Relaxed structures: I4/mmm In(101) on P63/mmc K3Sb(10-10)

13 cells of In(101) on 2 of K3Sb(10-10), with [1-7-1] along [1-210]; the film is strained by +3.0% and +1.1% in the plane and −3.3% along its normal. The learned potential PET-MAD placed the film on the substrate, for up to three pairs of terminations. DFT then relaxed up to 6 Å on each side of the interface, with the rest of the substrate held and the rest of the film rigid, and the same atoms of each slab alone.

The interface (In65K60Sb20), relaxed in r2SCAN+rVV10:
145
Lattice="-12.0602 0 0 -6.0301 -10.6928 0 0 0 51.2" pbc="T T F"
K -9.04 -2.664 6.712
K -3.01 -2.664 6.712
K -12.061 -9.87 8.458
K -6.031 -9.87 8.458
K -12.063 -6.168 8.456
K -6.033 -6.168 8.456
Sb -12.058 -2.67 8.546
Sb -6.028 -2.67 8.546
Sb -15.078 -8.021 10.04
Sb -9.048 -8.021 10.04
K -9.053 -4.459 10.228
K -3.023 -4.459 10.228
K -9.048 -0.891 10.233
K -3.018 -0.891 10.233
K -12.061 -8.022 11.884
K -6.031 -8.022 11.884
K -12.06 -2.68 12.005
K -6.03 -2.68 12.005
K -15.075 -9.805 13.694
K -9.045 -9.805 13.694
K -15.075 -6.234 13.694
K -9.045 -6.234 13.694
Sb -9.045 -2.673 13.694
Sb -3.015 -2.673 13.694
Sb -12.06 -8.02 15.434
Sb -6.03 -8.02 15.434
K -12.06 -4.459 15.434
K -6.03 -4.459 15.434
K -12.06 -0.888 15.434
K -6.03 -0.888 15.434
K -15.075 -8.02 17.175
K -9.045 -8.02 17.175
K -9.045 -2.673 17.175
K -3.015 -2.673 17.175
K -12.06 -9.805 18.916
K -6.03 -9.805 18.916
K -12.06 -6.234 18.916
K -6.03 -6.234 18.916
Sb -12.06 -2.673 18.916
Sb -6.03 -2.673 18.916
Sb -15.075 -8.02 20.657
Sb -9.045 -8.02 20.657
K -9.045 -4.459 20.657
K -3.015 -4.459 20.657
K -9.045 -0.888 20.657
K -3.015 -0.888 20.657
K -12.06 -8.02 22.397
K -6.03 -8.02 22.397
K -12.06 -2.673 22.397
K -6.03 -2.673 22.397
K -15.075 -9.805 24.138
K -9.045 -9.805 24.138
K -15.075 -6.234 24.138
K -9.045 -6.234 24.138
Sb -9.045 -2.673 24.138
Sb -3.015 -2.673 24.138
Sb -12.06 -8.02 25.879
Sb -6.03 -8.02 25.879
K -12.06 -4.459 25.879
K -6.03 -4.459 25.879
K -12.06 -0.888 25.879
K -6.03 -0.888 25.879
K -9.014 -8.303 27.421
K -15.112 -8.24 27.511
K -2.998 -2.76 27.644
K -9.051 -2.807 27.704
K -6.106 -6.429 29.294
K -11.986 -6.391 29.357
K -12.119 -9.932 29.52
Sb -12.057 -2.78 29.507
Sb -6.014 -2.81 29.473
K -6.009 -9.928 30.13
Sb -9.086 -8.134 30.669
Sb -15.021 -8.187 30.818
K -3.1 -0.933 30.946
K -2.833 -4.742 30.956
K -9.011 -1.065 31.187
K -9.255 -4.67 31.394
In -5.728 -2.783 32.471
In -12.448 -2.452 32.499
K -11.922 -8.193 33.021
In -8.433 -8.987 33.332
K -5.727 -6.633 33.294
In -15.259 -9.044 33.62
In -5.897 -10.334 33.88
In -3.039 -3.133 33.92
In -11.689 -4.882 34.148
In -7.289 -0.594 34.23
In -4.224 -0.38 34.314
In -14.463 -6.047 34.431
In -7.681 -3.831 34.419
In -10.158 -2.084 34.456
In -9.15 -6.455 34.621
In -5.042 -8.799 36.635
In -8.476 -9.437 36.658
In -14.044 -8 36.702
In -4.268 -5.338 36.724
In -12.266 -1.221 36.655
In -11.776 -10.28 36.794
In -11.018 -7.187 36.828
In -7.187 -6.422 36.836
In -13.076 -4.34 36.808
In -6.339 -2.871 36.826
In -3.295 -2.084 36.759
In -9.839 -3.942 36.854
In -8.898 -0.553 36.903
In -16.789 -10.591 39.353
In -13.542 -9.768 39.353
In -10.295 -8.946 39.353
In -7.048 -8.123 39.353
In -15.861 -7.301 39.353
In -12.614 -6.478 39.353
In -9.367 -5.656 39.353
In -6.12 -4.833 39.353
In -2.873 -4.011 39.353
In -11.686 -3.188 39.353
In -8.439 -2.366 39.353
In -5.192 -1.543 39.353
In -1.945 -0.721 39.353
In -6.591 -10.03 41.899
In -15.404 -9.207 41.899
In -12.157 -8.385 41.899
In -8.91 -7.562 41.899
In -5.663 -6.74 41.899
In -14.476 -5.917 41.899
In -11.229 -5.095 41.899
In -7.982 -4.272 41.899
In -4.735 -3.45 41.899
In -1.489 -2.627 41.899
In -10.302 -1.804 41.899
In -7.055 -0.982 41.899
In -3.808 -0.16 41.899
In -11.704 -10.278 44.545
In -8.458 -9.456 44.545
In -5.211 -8.633 44.545
In -14.024 -7.811 44.545
In -10.777 -6.988 44.545
In -7.53 -6.166 44.545
In -4.283 -5.343 44.545
In -13.096 -4.52 44.545
In -9.849 -3.698 44.545
In -6.602 -2.875 44.545
In -3.355 -2.053 44.545
In -12.168 -1.23 44.545
In -8.921 -0.408 44.545

The strained slab of I4/mmm In(101) alone (In65), relaxed in r2SCAN+rVV10:
65
Lattice="-12.0602 0 0 -6.0301 -10.6928 0 0 0 24" pbc="T T F"
In -6.582 -10.079 6.814
In -15.385 -9.243 6.828
In -12.146 -8.421 6.822
In -8.902 -7.611 6.822
In -5.65 -6.791 6.818
In -14.464 -5.953 6.808
In -11.215 -5.134 6.824
In -7.96 -4.32 6.826
In -4.716 -3.504 6.822
In -13.533 -2.667 6.818
In -10.282 -1.847 6.823
In -7.039 -1.023 6.824
In -3.8 -0.21 6.819
In -11.704 -10.338 9.464
In -8.463 -9.53 9.464
In -5.223 -8.712 9.461
In -14.03 -7.867 9.463
In -10.783 -7.05 9.468
In -7.532 -6.238 9.467
In -4.286 -5.422 9.466
In -13.098 -4.582 9.464
In -9.849 -3.765 9.468
In -6.597 -2.941 9.465
In -3.356 -2.127 9.466
In -12.161 -1.291 9.466
In -8.91 -0.474 9.465
In -16.83 -10.597 12.001
In -13.583 -9.774 12.001
In -10.336 -8.952 12.001
In -7.089 -8.129 12.001
In -15.902 -7.307 12.001
In -12.655 -6.484 12.001
In -9.409 -5.662 12.001
In -6.162 -4.839 12.001
In -2.915 -4.017 12.001
In -11.728 -3.194 12.001
In -8.481 -2.372 12.001
In -5.234 -1.549 12.001
In -1.987 -0.727 12.001
In -6.632 -10.036 14.546
In -15.446 -9.213 14.546
In -12.199 -8.391 14.546
In -8.952 -7.568 14.546
In -5.705 -6.746 14.546
In -14.518 -5.923 14.546
In -11.271 -5.101 14.546
In -8.024 -4.278 14.546
In -4.777 -3.456 14.546
In -1.53 -2.633 14.546
In -10.343 -1.81 14.546
In -7.096 -0.988 14.546
In -3.849 -0.166 14.546
In -11.746 -10.284 17.192
In -8.499 -9.462 17.192
In -5.252 -8.639 17.192
In -14.065 -7.817 17.192
In -10.818 -6.994 17.192
In -7.571 -6.171 17.192
In -4.325 -5.349 17.192
In -13.138 -4.526 17.192
In -9.891 -3.704 17.192
In -6.644 -2.881 17.192
In -3.397 -2.059 17.192
In -12.21 -1.236 17.192
In -8.963 -0.414 17.192
